Relaxed structures from a DFT study of interstitial W in GaAl7N8 (Cm)

They can include metastable forms and reference structures, such as a clean host or a free molecule. Learned potentials proposed many of the starting structures, and made any amorphous part.

A periodic cell (Al28Ga4N32W, charge +4, atomic moments summing to 1.7 μB), relaxed in r2SCAN:
65
Lattice="-5.0094 -6.2314 -5.3961 5.0094 -6.2314 5.3961 -5.0098 -6.2314 5.3975" pbc="T T T"
Al -4.89 -7.597 -2.59
N -4.429 -9.321 -1.909
Al -2.5 -6.169 -1.789
Al -2.522 -3.138 -1.797
Al -2.457 -9.252 -1.739
N -4.395 -6.122 -1.734
N -1.956 -12.482 0.048
Ga -0.028 -12.462 0.016
N -6.966 -12.428 -0.026
Al -5.073 -12.436 -0.01
Ga -5.079 -9.359 0.002
N -7.012 -9.348 0.009
N -1.949 -9.341 0.032
N -1.998 -6.222 0.002
Ga -0.055 -6.248 -0.006
Al -0.054 -9.344 0.056
N -2.101 -3.135 0.099
Al -2.8 -4.799 0.84
Al -7.545 -10.893 0.922
N -4.426 -10.937 0.88
Al -2.54 -10.907 0.891
N 0.59 -10.885 0.927
N -4.428 -7.761 0.878
Al -2.54 -7.781 0.896
N 0.584 -7.804 0.926
N 0.653 -4.639 0.92
N 0.583 -1.64 0.972
W -0.902 -3.3 1.707
N -2.1 -4.592 2.646
N -1.903 -14.093 2.677
N -6.966 -13.972 2.723
Al -5.08 -13.99 2.731
N -6.913 -10.89 2.706
Al -5.023 -10.907 2.665
N -1.89 -10.945 2.669
Al -0.008 -10.873 2.693
Al -5.014 -7.806 2.66
Al -0.011 -7.772 2.692
N -1.896 -7.731 2.668
Al 0.857 -4.801 2.788
Al -2.426 -9.337 3.411
N -4.328 -9.351 3.451
N -4.567 -15.569 3.623
N -4.41 -12.455 3.56
Al -2.53 -12.459 3.582
N 0.572 -9.331 3.573
N -4.454 -6.238 3.56
Al -2.544 -6.221 3.581
Al -2.708 -15.567 3.715
Al 2.578 -6.395 3.682
N 0.669 -6.334 3.667
Al -4.177 -9.339 5.225
N -2.152 -9.323 5.348
N -1.948 -12.522 5.365
Al -0.076 -12.499 5.398
Ga -0.085 -9.307 5.366
Al -2.545 -14.043 6.324
Al -2.354 -10.973 6.252
N 0.352 -10.929 6.339
Al -2.459 -7.698 6.337
N 0.462 -7.744 6.337
Al 2.313 -7.704 6.285
N -1.886 -14.077 8.103
N -2.112 -10.934 8.144
Al -0.109 -10.911 8.158

A periodic cell (Al28Ga4N32W, charge +2), relaxed in r2SCAN:
65
Lattice="-5.0094 -6.2314 -5.3961 5.0094 -6.2314 5.3961 -5.0098 -6.2314 5.3975" pbc="T T T"
Al -4.88 -7.59 -2.594
N -4.434 -9.348 -1.905
Al -2.499 -9.348 -1.796
Al -2.467 -6.184 -1.783
N -4.363 -6.12 -1.726
Al -5.039 -12.452 0.025
N -1.948 -12.454 0.002
N -6.922 -12.432 -0.011
Ga -0.008 -12.45 -0.004
N -6.966 -9.348 0.006
Ga -5.03 -9.348 -0.004
N -1.923 -9.348 -0.004
Al -0.015 -9.348 0.016
N -1.948 -6.241 0.002
Ga -0.008 -6.246 -0.004
N -2.21 -3.116 0.043
Al -7.517 -10.89 0.914
N -4.397 -10.935 0.896
Al -2.507 -10.9 0.885
N 0.617 -10.871 0.919
N -4.397 -7.761 0.896
Al -2.507 -7.796 0.885
N 0.617 -7.825 0.919
Al -2.649 -4.769 0.863
N 0.676 -4.693 0.953
N 0.676 -1.54 0.953
W -0.847 -3.115 1.585
N -6.926 -14.003 2.743
Al -5.031 -14.014 2.747
N -1.913 -14.006 2.698
N -6.896 -10.882 2.706
Al -5.001 -10.9 2.68
N -1.868 -10.935 2.665
Al 0.011 -10.885 2.684
Al -5.001 -7.796 2.68
N -1.868 -7.76 2.665
Al 0.011 -7.811 2.684
N -1.913 -4.689 2.698
Al 0.13 -4.874 2.802
Al -2.396 -9.348 3.441
N -4.301 -9.348 3.469
N -4.445 -15.579 3.613
N -4.39 -12.449 3.561
Al -2.504 -12.45 3.591
N 0.567 -9.348 3.563
Al 2.479 -9.348 3.604
Al 2.543 -6.28 3.613
N -4.389 -6.247 3.561
Al -2.503 -6.245 3.591
Al -2.573 -15.579 3.656
N 0.647 -6.345 3.67
Al -4.153 -9.348 5.261
N -1.912 -12.495 5.386
Al -0.03 -12.475 5.421
N -2.123 -9.348 5.375
Ga -0.015 -9.348 5.396
Al -2.507 -14.036 6.31
N 0.49 -10.947 6.348
N 0.49 -7.748 6.348
Al 2.36 -7.695 6.259
Al -2.419 -10.992 6.35
Al -2.419 -7.703 6.35
N -1.886 -14.044 8.102
N -1.917 -10.923 8.139
Al -0.021 -10.913 8.144

A periodic cell (Al28Ga4N32W, charge +2, atomic moments summing to 1.7 μB), relaxed in r2SCAN:
65
Lattice="-5.0094 -6.2314 -5.3961 5.0094 -6.2314 5.3961 -5.0098 -6.2314 5.3975" pbc="T T T"
Al -4.882 -7.562 -2.583
N -4.44 -9.348 -1.924
Al -2.505 -9.348 -1.799
Al -2.464 -6.178 -1.78
N -4.357 -6.103 -1.712
Al -5.045 -12.451 0.03
N -1.957 -12.466 0.007
Ga -0.014 -12.452 0.004
N -6.925 -12.431 -0.015
N -6.967 -9.348 -0.01
Ga -5.033 -9.348 -0.013
N -1.92 -9.348 -0.01
Al -0.009 -9.348 0.01
N -1.957 -6.23 0.007
Ga -0.014 -6.244 0.003
N -2.235 -3.116 0.046
Al -7.519 -10.888 0.906
N -4.396 -10.932 0.892
Al -2.505 -10.9 0.882
N 0.615 -10.868 0.917
N -4.396 -7.763 0.892
Al -2.505 -7.795 0.882
N 0.615 -7.827 0.917
Al -2.681 -4.764 0.875
N 0.68 -4.711 0.976
N 0.68 -1.522 0.976
W -0.804 -3.117 1.552
N -1.886 -13.993 2.679
N -6.893 -10.883 2.698
Al -4.999 -10.898 2.677
N -1.867 -10.934 2.663
Al 0.012 -10.878 2.684
Al -4.999 -7.797 2.677
N -1.867 -7.762 2.663
Al 0.012 -7.817 2.684
N -1.886 -4.703 2.68
N -6.93 -14.001 2.75
Al -5.038 -14.014 2.759
Al 0.127 -4.902 2.813
Al -2.396 -9.348 3.442
N -4.296 -9.348 3.465
N -4.429 -15.579 3.606
Al -2.546 -15.579 3.623
N -4.391 -12.448 3.565
Al -2.503 -12.448 3.588
N 0.574 -9.348 3.564
Al 2.496 -9.348 3.602
Al 2.545 -6.286 3.616
N -4.391 -6.248 3.565
Al -2.503 -6.248 3.588
N 0.652 -6.36 3.684
Al -4.151 -9.348 5.26
N -1.915 -12.496 5.382
Al -0.035 -12.476 5.426
N -2.127 -9.348 5.378
Ga -0.006 -9.348 5.396
Al -2.509 -14.039 6.303
Al 2.328 -7.701 6.271
Al -2.416 -10.994 6.355
N 0.468 -10.951 6.36
Al -2.416 -7.702 6.355
N 0.468 -7.745 6.36
N -1.884 -14.044 8.094
N -1.921 -10.926 8.146
Al -0.029 -10.913 8.155

A periodic cell (Al28Ga4N32W), relaxed in r2SCAN:
65
Lattice="-5.0094 -6.2314 -5.3961 5.0094 -6.2314 5.3961 -5.0098 -6.2314 5.3975" pbc="T T T"
Al -4.936 -7.798 -2.645
Al -2.329 -3.346 -1.968
N -4.362 -9.349 -1.821
Al -2.481 -9.324 -1.788
Al -2.505 -6.27 -1.796
N -4.395 -6.241 -1.79
Al -7.526 -9.364 -1.738
Al -5.053 -12.471 0.021
N -1.908 -9.355 0.009
Al -0.003 -9.364 0.029
Ga -5.026 -9.348 0.004
N -1.982 -6.229 0.008
Ga -0.032 -6.21 0.04
N -1.918 -3.127 0.009
N -6.981 -9.366 0.05
Al -7.535 -10.955 0.883
N -4.395 -10.92 0.894
Al -2.525 -10.914 0.893
N 0.591 -10.942 0.865
N -4.417 -7.752 0.914
Al -2.524 -7.799 0.893
N 0.577 -7.808 0.905
Al -2.545 -4.662 0.899
N 0.589 -4.608 0.921
N 0.583 -1.594 0.928
N -4.22 -13.801 1.189
N -6.798 -11.078 2.617
Al -0.002 -10.971 2.645
N -6.904 -14.029 2.703
Al -4.931 -10.973 2.674
N -1.915 -10.928 2.698
Al -5.024 -7.784 2.682
N -1.937 -7.809 2.682
Al -0.052 -7.825 2.684
N -1.933 -4.655 2.701
Al -0.028 -4.627 2.687
Al -4.996 -14.001 2.788
N -1.789 -14.035 2.893
N 0.805 -9.49 3.239
N -4.401 -6.231 3.519
N 0.63 -6.104 3.5
Al 2.552 -6.019 3.464
N -4.405 -15.576 3.643
N -4.363 -12.455 3.648
N -4.459 -9.356 3.571
Al -2.543 -9.357 3.566
Al -2.496 -6.242 3.574
Al -2.487 -12.459 3.663
W 1.553 -7.858 4.527
Ga -5.027 -6.262 5.346
N -1.91 -12.456 5.448
Al -0.005 -12.45 5.401
N -2.033 -9.354 5.373
Al -5.019 -9.345 5.385
Ga -0.108 -9.319 5.36
N -1.933 -6.258 5.374
N 3.021 -6.252 5.372
Al -2.551 -14.022 6.316
Al -2.533 -10.892 6.289
N 0.584 -10.911 6.292
Al -2.519 -7.792 6.303
Al 2.655 -7.768 6.586
N -1.828 -10.79 8.034
N -1.933 -14.01 8.116
Al 0.051 -10.859 8.076

A periodic cell (Al28Ga4N32W, charge -2), relaxed in r2SCAN:
65
Lattice="-5.0094 -6.2314 -5.3961 5.0094 -6.2314 5.3961 -5.0098 -6.2314 5.3975" pbc="T T T"
Al -4.995 -7.795 -2.739
N -4.464 -6.246 -1.878
Al -2.559 -6.216 -1.907
Al -2.43 -9.303 -1.769
Al -2.43 -3.176 -1.785
N -4.298 -9.19 -1.699
N -2.42 -6.298 -0.094
Al -5.035 -12.468 0.009
N -1.976 -12.465 0.009
N -1.904 -9.367 0.024
N -6.989 -9.315 -0.01
Al -0.007 -9.315 0.041
Al -4.848 -6.243 0.002
N -1.942 -3.081 0.023
Ga -0.016 -0.035 -0.005
Ga -5.058 -9.325 0.065
Al -7.552 -10.9 0.823
N -4.414 -10.932 0.899
Al -2.518 -10.91 0.92
N 0.587 -10.905 0.877
Al -2.582 -7.847 0.917
Al -2.539 -4.671 0.891
N 0.606 -1.622 0.878
N -4.458 -7.79 0.993
N 0.657 -7.98 1.086
N 0.731 -4.49 1.164
W -0.754 -6.255 1.639
N -6.955 -10.897 2.569
N -6.884 -14.014 2.651
Al -4.985 -14.039 2.655
N -1.855 -14.043 2.683
Al -5.023 -10.889 2.725
N -1.871 -10.911 2.694
Al 0.005 -10.939 2.66
Al -5.02 -7.77 2.736
Al 0.127 -8.05 2.846
N -1.806 -7.917 2.753
N -1.821 -4.562 2.786
Al 0.104 -4.44 2.887
N -4.205 -12.54 3.298
Al -2.48 -6.245 3.545
N -4.424 -15.561 3.62
Al -2.52 -15.535 3.598
Al -2.402 -12.487 3.594
Al -2.501 -9.384 3.599
N -4.359 -9.278 3.553
N -4.37 -6.224 3.567
N 0.576 -6.245 3.591
Al 2.491 -6.235 3.608
N 0.704 -9.529 3.673
Ga -5.229 -11.907 4.845
N -1.848 -12.466 5.419
Al -5.037 -9.474 5.361
N -1.947 -9.385 5.4
Ga -0.015 -9.397 5.442
N -1.922 -6.248 5.368
Al -2.531 -13.996 6.328
Al -2.519 -7.816 6.26
N 0.597 -7.782 6.267
Al 2.491 -7.788 6.311
Al -2.468 -10.932 6.357
N 0.587 -10.922 6.404
N -1.904 -14.019 8.145
N -1.87 -10.907 8.168
Al 0.009 -10.899 8.156

A periodic cell (Al28Ga4N32W, charge +6), relaxed in r2SCAN:
65
Lattice="-5.0094 -6.2314 -5.3961 5.0094 -6.2314 5.3961 -5.0098 -6.2314 5.3975" pbc="T T T"
Al -4.999 -7.771 -2.765
N -4.44 -6.21 -1.857
Al -2.557 -6.16 -1.856
N -4.348 -9.247 -1.83
Al -2.479 -9.178 -1.745
Ga -9.985 -12.429 0.021
N -6.834 -12.407 0.046
Al -4.953 -12.412 0.017
N -1.843 -9.355 -0.019
N -6.923 -9.338 -0.044
Ga -4.997 -9.348 -0.036
N -1.977 -3.05 -0.046
N -2.125 -6.128 0.079
W -1.506 -4.548 0.85
Al -7.474 -10.871 0.906
N -4.35 -10.875 0.898
Al -2.468 -10.897 0.866
N 0.669 -10.853 0.882
Al -2.388 -7.905 0.888
N -4.327 -7.586 0.933
N 0.435 -4.61 0.909
N 0.716 -1.503 0.908
N 0.635 -7.831 0.953
Al -3.66 -5.893 1.632
N -1.842 -10.886 2.636
Al 0.03 -10.88 2.642
N -2.164 -4.691 2.58
Al -4.999 -13.968 2.693
N -1.878 -14.041 2.654
N -6.869 -13.935 2.749
N -6.889 -10.871 2.707
Al -4.993 -10.864 2.662
Al -5.032 -7.84 2.73
N -1.884 -7.71 2.669
Al 0.022 -7.75 2.708
Al 0.791 -4.646 2.782
Al -2.466 -12.439 3.435
N -4.349 -6.163 3.428
N -4.348 -12.412 3.475
N -4.318 -9.334 3.519
Al -2.417 -9.344 3.466
Al 2.482 -9.344 3.521
N -4.454 -15.518 3.61
Al -2.563 -15.507 3.589
N 0.597 -9.328 3.554
Al 2.524 -6.34 3.649
N 0.634 -6.248 3.62
Al -2.386 -6.266 3.742
Al -0.209 -12.557 5.177
Ga -4.411 -12.545 5.307
N -2.09 -12.513 5.319
Al -4.21 -9.246 5.328
Al -4.964 -15.568 5.416
N -2.122 -9.297 5.369
Ga 0.027 -9.283 5.361
N 3.115 -6.233 5.384
Al -2.484 -14.093 6.319
Al -1.932 -10.915 6.272
N 0.606 -7.748 6.308
Al 2.49 -7.728 6.31
N 0.05 -10.991 6.359
Al -2.408 -7.67 6.373
N -1.873 -14.029 8.079
N -2.156 -10.875 8.148
Al -0.247 -10.767 8.293

A periodic cell (Al28Ga4N32W, charge -1, atomic moments summing to 0.6 μB), relaxed in r2SCAN:
65
Lattice="-5.0094 -6.2314 -5.3961 5.0094 -6.2314 5.3961 -5.0098 -6.2314 5.3975" pbc="T T T"
Al -5.008 -7.785 -2.729
N -4.482 -6.241 -1.865
Al -2.584 -6.231 -1.89
Al -2.43 -9.305 -1.773
Al -2.434 -3.17 -1.781
N -4.303 -9.193 -1.72
N -2.44 -6.275 -0.084
N -1.9 -9.365 0.018
N -6.984 -9.328 -0.003
Ga -5.054 -9.321 0.045
Al -0.002 -9.322 0.043
Al -4.865 -6.241 0.016
Al -0.008 -3.169 0.009
N -1.912 -3.104 0.017
Al -7.535 -10.903 0.857
N -4.403 -10.93 0.87
Al -2.509 -10.909 0.904
N 0.602 -10.899 0.895
Al -2.588 -7.847 0.898
Al -2.563 -4.66 0.892
N 0.612 -1.594 0.896
N -4.46 -7.798 1.002
N 0.664 -7.983 1.083
N 0.719 -4.484 1.112
W -0.75 -6.256 1.62
Al -4.988 -14.042 2.646
N -6.916 -10.917 2.624
N -6.882 -14.009 2.662
N -1.873 -14.045 2.682
Al -5.006 -10.885 2.653
N -1.88 -10.9 2.688
Al -0.002 -10.933 2.669
N -1.83 -7.891 2.75
Al -5.024 -7.787 2.748
Al 0.12 -8.047 2.839
N -1.835 -4.582 2.772
Al 0.102 -4.441 2.863
N -4.222 -12.497 3.289
N -4.425 -15.555 3.621
Al -2.522 -15.548 3.603
Al -2.385 -12.478 3.584
Al -2.509 -9.38 3.601
N -4.394 -9.335 3.588
N -4.377 -6.232 3.572
Al -2.495 -6.239 3.573
N 0.57 -6.243 3.57
Al 2.492 -6.238 3.602
N 0.702 -9.521 3.674
Ga -5.103 -12.049 4.875
N -1.864 -12.466 5.415
N -1.954 -9.37 5.398
Ga -0.023 -9.389 5.442
N -1.914 -6.242 5.382
Al -0.02 -6.238 5.386
N 3.038 -6.237 5.399
Ga 4.995 -6.247 5.398
Al -2.52 -14.005 6.331
Al -2.462 -10.923 6.349
Al -2.512 -7.804 6.273
N 0.609 -7.776 6.265
Al 2.501 -7.797 6.298
N 0.568 -10.914 6.407
N -1.903 -14.027 8.146
N -1.884 -10.907 8.16
Al 0 -10.899 8.161

A periodic cell (Al28Ga4N32W, charge +1, atomic moments summing to 0.8 μB), relaxed in r2SCAN:
65
Lattice="-5.0094 -6.2314 -5.3961 5.0094 -6.2314 5.3961 -5.0098 -6.2314 5.3975" pbc="T T T"
Al -4.897 -7.585 -2.586
N -4.421 -9.347 -1.884
Al -2.5 -9.347 -1.793
Al -2.466 -6.182 -1.783
N -4.358 -6.112 -1.723
Al -5.032 -12.457 0.027
N -1.955 -12.459 0.003
Ga -0.014 -12.458 0.003
N -6.916 -12.44 -0.009
N -6.967 -9.348 -0.006
Ga -5.03 -9.347 -0.008
N -1.917 -9.348 -0.001
Al -0.008 -9.348 0.008
N -1.954 -6.236 0.003
Ga -0.014 -6.239 0.001
N -2.288 -3.117 -0.02
Al -7.518 -10.895 0.898
N -4.396 -10.934 0.899
Al -2.507 -10.905 0.887
N 0.614 -10.867 0.913
N -4.396 -7.762 0.9
Al -2.507 -7.791 0.887
N 0.615 -7.828 0.913
Al -2.63 -4.729 0.864
N 0.69 -4.729 0.964
N 0.689 -1.506 0.966
W -0.831 -3.125 1.607
Al -5.022 -14.012 2.749
N -1.905 -13.963 2.713
N -6.897 -10.888 2.684
Al -5.005 -10.898 2.68
N -1.875 -10.926 2.668
Al 0.004 -10.886 2.678
Al -5.006 -7.798 2.68
N -1.875 -7.768 2.668
Al 0.004 -7.809 2.678
N -1.908 -4.734 2.715
N -6.915 -14.005 2.75
Al 0.109 -4.875 2.806
N -4.306 -9.348 3.474
Al -2.402 -9.347 3.465
N 0.553 -9.347 3.539
N -4.428 -15.579 3.607
Al -2.542 -15.579 3.619
N -4.395 -12.442 3.565
Al -2.507 -12.443 3.593
Al 2.476 -9.347 3.58
N -4.397 -6.254 3.566
Al -2.509 -6.253 3.594
Al 2.542 -6.282 3.613
N 0.649 -6.348 3.67
Al -4.209 -9.348 5.28
N -1.907 -12.487 5.386
Al -0.023 -12.47 5.424
N -2.124 -9.348 5.384
Ga 0.037 -9.348 5.395
Al -2.509 -14.032 6.294
Al 2.38 -7.736 6.26
Al -2.421 -10.985 6.356
N 0.495 -10.954 6.358
Al -2.422 -7.71 6.356
N 0.495 -7.741 6.357
N -1.889 -14.038 8.08
N -1.907 -10.922 8.147
Al -0.014 -10.916 8.146

A periodic cell (Al28Ga4N32W, charge +3, atomic moments summing to 0.8 μB), relaxed in r2SCAN:
65
Lattice="-5.0094 -6.2314 -5.3961 5.0094 -6.2314 5.3961 -5.0098 -6.2314 5.3975" pbc="T T T"
Al -4.865 -7.581 -2.579
N -4.45 -9.348 -1.931
Al -2.502 -9.348 -1.797
Al -2.467 -6.181 -1.78
N -4.362 -6.113 -1.717
N -1.95 -12.46 0.005
N -6.929 -12.429 -0.012
Al -5.049 -12.448 0.026
Ga -0.009 -12.446 -0.002
N -6.967 -9.348 0.002
Ga -5.034 -9.348 -0.002
N -1.921 -9.348 -0.011
Al -0.012 -9.348 0.018
N -1.95 -6.235 0.005
Ga -0.01 -6.249 -0.002
N -2.181 -3.116 0.081
Al -7.517 -10.887 0.918
N -4.397 -10.935 0.891
Al -2.506 -10.894 0.88
N 0.618 -10.875 0.922
N -4.397 -7.761 0.892
Al -2.506 -7.801 0.88
N 0.618 -7.821 0.922
Al -2.696 -4.81 0.883
N 0.659 -4.666 0.967
N 0.659 -1.567 0.967
W -0.846 -3.116 1.507
N -6.939 -14.001 2.745
N -1.877 -14.028 2.67
N -6.891 -10.881 2.714
Al -4.995 -10.9 2.678
N -1.863 -10.94 2.66
Al 0.016 -10.882 2.687
Al -4.995 -7.795 2.678
N -1.863 -7.755 2.66
Al 0.016 -7.813 2.687
N -1.877 -4.667 2.67
Al -5.045 -14.016 2.758
Al 0.144 -4.883 2.817
Al -2.389 -9.348 3.421
N -4.292 -9.348 3.463
N -4.441 -15.579 3.611
N -4.384 -12.454 3.563
Al -2.497 -12.448 3.591
N 0.579 -9.348 3.577
Al 2.486 -9.348 3.592
Al 2.542 -6.283 3.616
N -4.384 -6.242 3.563
Al -2.497 -6.248 3.591
Al -2.572 -15.579 3.655
N 0.648 -6.351 3.68
Al -4.097 -9.348 5.243
N -1.92 -12.498 5.384
Al -0.04 -12.48 5.422
N -2.122 -9.348 5.371
Ga -0.039 -9.348 5.394
Al -2.508 -14.04 6.314
Al 2.313 -7.654 6.279
Al -2.411 -10.995 6.353
N 0.469 -10.944 6.353
N 0.469 -7.752 6.353
Al -2.411 -7.7 6.353
N -1.882 -14.046 8.11
N -1.93 -10.926 8.141
Al -0.036 -10.911 8.155

A periodic cell (Al28Ga4N32W, charge +3, atomic moments summing to 2.6 μB), relaxed in r2SCAN:
65
Lattice="-5.0094 -6.2314 -5.3961 5.0094 -6.2314 5.3961 -5.0098 -6.2314 5.3975" pbc="T T T"
Al -4.897 -7.599 -2.589
N -4.402 -9.311 -1.878
Al -2.5 -6.163 -1.78
Al -2.525 -3.139 -1.782
Al -2.451 -9.253 -1.735
N -4.395 -6.12 -1.738
Ga -0.032 -12.469 0.019
N -6.962 -12.427 -0.027
Al -5.071 -12.436 -0.008
N -7.016 -9.352 -0.003
Ga -5.08 -9.358 -0.003
N -1.946 -9.342 0.041
N -2.009 -6.213 0.01
Ga -0.062 -6.238 0
N -1.963 -12.49 0.051
Al -0.051 -9.342 0.054
N -2.173 -3.147 0.072
Al -7.546 -10.893 0.915
N -4.427 -10.936 0.884
Al -2.54 -10.913 0.894
N 0.588 -10.885 0.925
N -4.429 -7.761 0.883
Al -2.541 -7.774 0.899
N 0.58 -7.805 0.924
Al -2.804 -4.758 0.864
N 0.696 -4.669 0.905
N 0.613 -1.613 0.97
W -0.825 -3.278 1.704
N -2.158 -4.617 2.642
N -1.909 -14.079 2.684
N -6.961 -13.968 2.728
Al -5.078 -13.988 2.734
N -6.917 -10.89 2.699
Al -5.027 -10.905 2.666
N -1.895 -10.946 2.672
Al -0.013 -10.873 2.69
Al -5.019 -7.807 2.663
Al -0.016 -7.769 2.689
N -1.899 -7.734 2.67
Al 0.849 -4.796 2.786
Al -2.424 -9.336 3.419
N -4.328 -9.352 3.455
N -4.57 -15.563 3.626
N -4.418 -12.451 3.561
Al -2.535 -12.47 3.578
N 0.558 -9.329 3.558
N -4.463 -6.247 3.566
Al -2.54 -6.203 3.57
Al -2.696 -15.59 3.679
Al 2.579 -6.393 3.679
N 0.671 -6.334 3.667
Al -4.177 -9.342 5.233
N -2.143 -9.32 5.349
N -1.945 -12.531 5.359
Al -0.076 -12.5 5.397
Ga -0.066 -9.308 5.365
Al -2.549 -14.047 6.313
Al -2.334 -10.976 6.254
N 0.32 -10.936 6.335
Al -2.451 -7.697 6.338
N 0.46 -7.739 6.341
Al 2.322 -7.742 6.282
N -1.892 -14.078 8.093
N -2.102 -10.933 8.152
Al -0.092 -10.912 8.16

A periodic cell (Al28Ga4N32W, charge +5, atomic moments summing to 0.9 μB), relaxed in r2SCAN:
65
Lattice="-5.0094 -6.2314 -5.3961 5.0094 -6.2314 5.3961 -5.0098 -6.2314 5.3975" pbc="T T T"
Al -4.846 -7.598 -2.603
N -4.445 -9.332 -1.928
Al -2.498 -6.17 -1.796
Al -2.501 -3.142 -1.804
Al -2.441 -9.249 -1.739
N -4.395 -6.12 -1.734
Ga -0.031 -12.458 0.022
N -6.963 -12.428 -0.021
Al -5.065 -12.436 -0.013
Ga -5.078 -9.358 0.008
N -7.01 -9.343 0.021
N -1.952 -9.342 0.03
N -2.001 -6.226 -0.003
Ga -0.061 -6.242 -0.015
N -1.954 -12.488 0.054
Al -0.063 -9.341 0.067
N -2.039 -3.157 0.118
Al -2.844 -4.801 0.757
Al -7.545 -10.894 0.928
N -4.425 -10.935 0.873
Al -2.54 -10.909 0.889
N 0.592 -10.88 0.926
N -4.43 -7.758 0.869
Al -2.544 -7.783 0.894
N 0.581 -7.79 0.924
N 0.589 -4.582 0.941
N 0.571 -1.639 0.973
W -0.966 -3.396 1.812
N -2.086 -4.599 2.64
N -1.864 -14.129 2.659
N -6.972 -13.973 2.718
Al -5.087 -13.985 2.72
N -6.905 -10.896 2.706
Al -5.017 -10.907 2.656
N -1.882 -10.943 2.664
Al 0 -10.867 2.695
Al -5.012 -7.804 2.651
Al -0.004 -7.767 2.696
N -1.893 -7.728 2.666
Al 0.924 -4.805 2.796
N -4.332 -9.35 3.443
Al -2.433 -9.34 3.404
N -4.573 -15.568 3.62
N -4.402 -12.46 3.555
Al -2.525 -12.438 3.581
N 0.59 -9.328 3.58
Al -2.563 -6.267 3.614
N -4.453 -6.236 3.559
Al 2.587 -6.408 3.691
N 0.679 -6.331 3.664
Al -2.745 -15.507 3.769
Al -4.199 -9.307 5.214
N -2.163 -9.316 5.34
N -1.964 -12.516 5.366
Al -0.092 -12.506 5.39
Ga -0.099 -9.294 5.357
Al -2.338 -10.953 6.241
Al -2.549 -14.035 6.339
N 0.334 -10.925 6.333
Al -2.469 -7.7 6.336
N 0.477 -7.749 6.334
Al 2.328 -7.718 6.277
N -1.879 -14.079 8.106
N -2.108 -10.936 8.138
Al -0.112 -10.915 8.158

A periodic cell (Al28Ga4N32W, charge +5, atomic moments summing to 0.9 μB), relaxed in r2SCAN:
65
Lattice="-5.0094 -6.2314 -5.3961 5.0094 -6.2314 5.3961 -5.0098 -6.2314 5.3975" pbc="T T T"
Al -5.016 -7.76 -2.616
N -4.365 -9.339 -1.788
Al -2.477 -9.323 -1.737
N -4.404 -6.203 -1.743
Al -2.515 -6.211 -1.73
N -2.207 -12.421 0.039
N -6.939 -9.351 0.021
N -1.84 -9.287 0.05
Ga -5.029 -9.206 -0.007
Al -4.986 -6.251 0.042
N -1.902 -6.219 0.047
N -1.923 -3.114 0.03
Ga 0.003 -12.44 0.058
W -4.475 -12.259 0.145
Al -0.019 -3.092 0.057
N 0.698 -7.793 0.8
Al -7.483 -10.881 0.943
Al -2.469 -7.751 0.937
Al -2.435 -4.688 0.945
N 0.636 -4.613 0.938
N 0.617 -10.861 0.951
Al -2.316 -10.769 0.995
N -4.353 -7.734 0.993
N 0.554 -1.557 0.982
N -4.328 -10.698 1.088
Al 0.159 -7.806 2.48
N -1.896 -14.005 2.747
N -6.946 -10.887 2.738
Al -5.025 -7.775 2.738
N -1.877 -4.63 2.729
Al -0.008 -4.602 2.696
N -6.912 -13.994 2.777
Al -5.038 -14.011 2.785
Al -5.079 -10.86 2.848
N -1.864 -10.889 2.758
Al 0.026 -10.896 2.756
N -1.829 -7.77 2.834
N -4.372 -12.431 3.528
Al 2.57 -6.213 3.529
N -4.4 -15.572 3.587
Al -2.507 -15.552 3.619
Al -2.475 -12.454 3.628
Al -2.631 -9.437 3.582
Al 2.523 -9.311 3.627
N 0.56 -9.246 3.635
N 0.574 -6.279 3.577
N -4.442 -6.215 3.629
Al -2.586 -6.096 3.565
N -4.46 -9.312 3.668
Al -1.009 -7.819 4.526
Al -4.951 -15.564 5.369
Ga -4.981 -12.42 5.374
N -1.869 -12.414 5.42
N -1.892 -9.239 5.391
N -1.752 -6.301 5.394
Ga 0.161 -9.589 5.508
Al -2.44 -13.99 6.277
Al -2.494 -10.89 6.327
N 0.588 -7.82 6.312
N 0.684 -11.04 6.429
Al 2.575 -7.849 6.381
Al -2.602 -7.773 6.486
N -1.914 -14.009 8.102
N -1.903 -10.866 8.118
Al -0.017 -10.888 8.156

A periodic cell (Al28Ga4N32W, charge +5, atomic moments summing to 0.9 μB), relaxed in r2SCAN:
65
Lattice="-5.0094 -6.2314 -5.3961 5.0094 -6.2314 5.3961 -5.0098 -6.2314 5.3975" pbc="T T T"
Al -5.076 -7.743 -2.705
N -4.305 -9.398 -1.959
N -4.368 -6.258 -1.887
Al -2.497 -6.213 -1.854
Al -2.279 -9.286 -1.582
Al -0.239 -3.025 -0.231
N -6.852 -12.353 -0.076
Al -4.846 -6.414 -0.124
Ga -0.069 -6.326 -0.067
Al -4.952 -12.424 -0.012
Ga -5.005 -9.383 0.037
N -6.935 -9.336 -0.045
N -2.012 -6.248 -0.019
N -2.053 -3.106 -0.045
N -1.818 -9.355 0.13
Al -7.489 -10.867 0.884
N -4.35 -10.937 0.903
N 0.647 -10.908 0.92
N -4.332 -7.83 0.899
N 0.639 -7.783 0.921
Al -2.566 -4.686 0.86
N 0.361 -4.618 0.923
N 0.704 -1.719 0.909
Al -2.471 -10.919 0.951
Al -2.468 -7.809 0.965
Al -5.019 -7.796 2.643
N -6.92 -14.064 2.664
Al -4.984 -14.01 2.705
N -1.917 -14.032 2.657
N -6.889 -10.907 2.667
Al -5 -10.917 2.666
N -1.893 -10.913 2.74
Al -0.006 -10.92 2.683
N -1.897 -7.793 2.749
Al -0.007 -7.793 2.684
N -2.056 -4.67 2.674
Al -0.247 -4.802 2.869
N 0.605 -9.355 3.504
N -4.434 -9.347 3.55
Al 2.483 -9.343 3.496
N -4.448 -15.551 3.627
Al -2.547 -15.54 3.59
N -4.392 -12.458 3.564
Al -2.492 -12.47 3.588
Al -2.541 -9.362 3.571
N -4.419 -6.264 3.558
Al -2.547 -6.259 3.585
Al 2.486 -6.253 3.574
N 0.596 -6.246 3.589
N -1.756 -12.578 5.307
Ga 0.145 -9.249 5.311
Ga -5.017 -18.658 5.375
N 3.073 -6.235 5.379
Al -4.939 -15.581 5.461
N -1.973 -9.351 5.473
Al -1.48 -11.059 6.179
Al -2.295 -7.577 6.23
Al -2.477 -14.006 6.27
N 0.447 -10.971 6.28
Al 2.465 -7.762 6.289
N 0.571 -7.729 6.318
W -3.425 -9.724 6.976
N -1.909 -10.826 8.041
N -1.895 -13.998 8.06
Al 0.125 -10.892 8.186
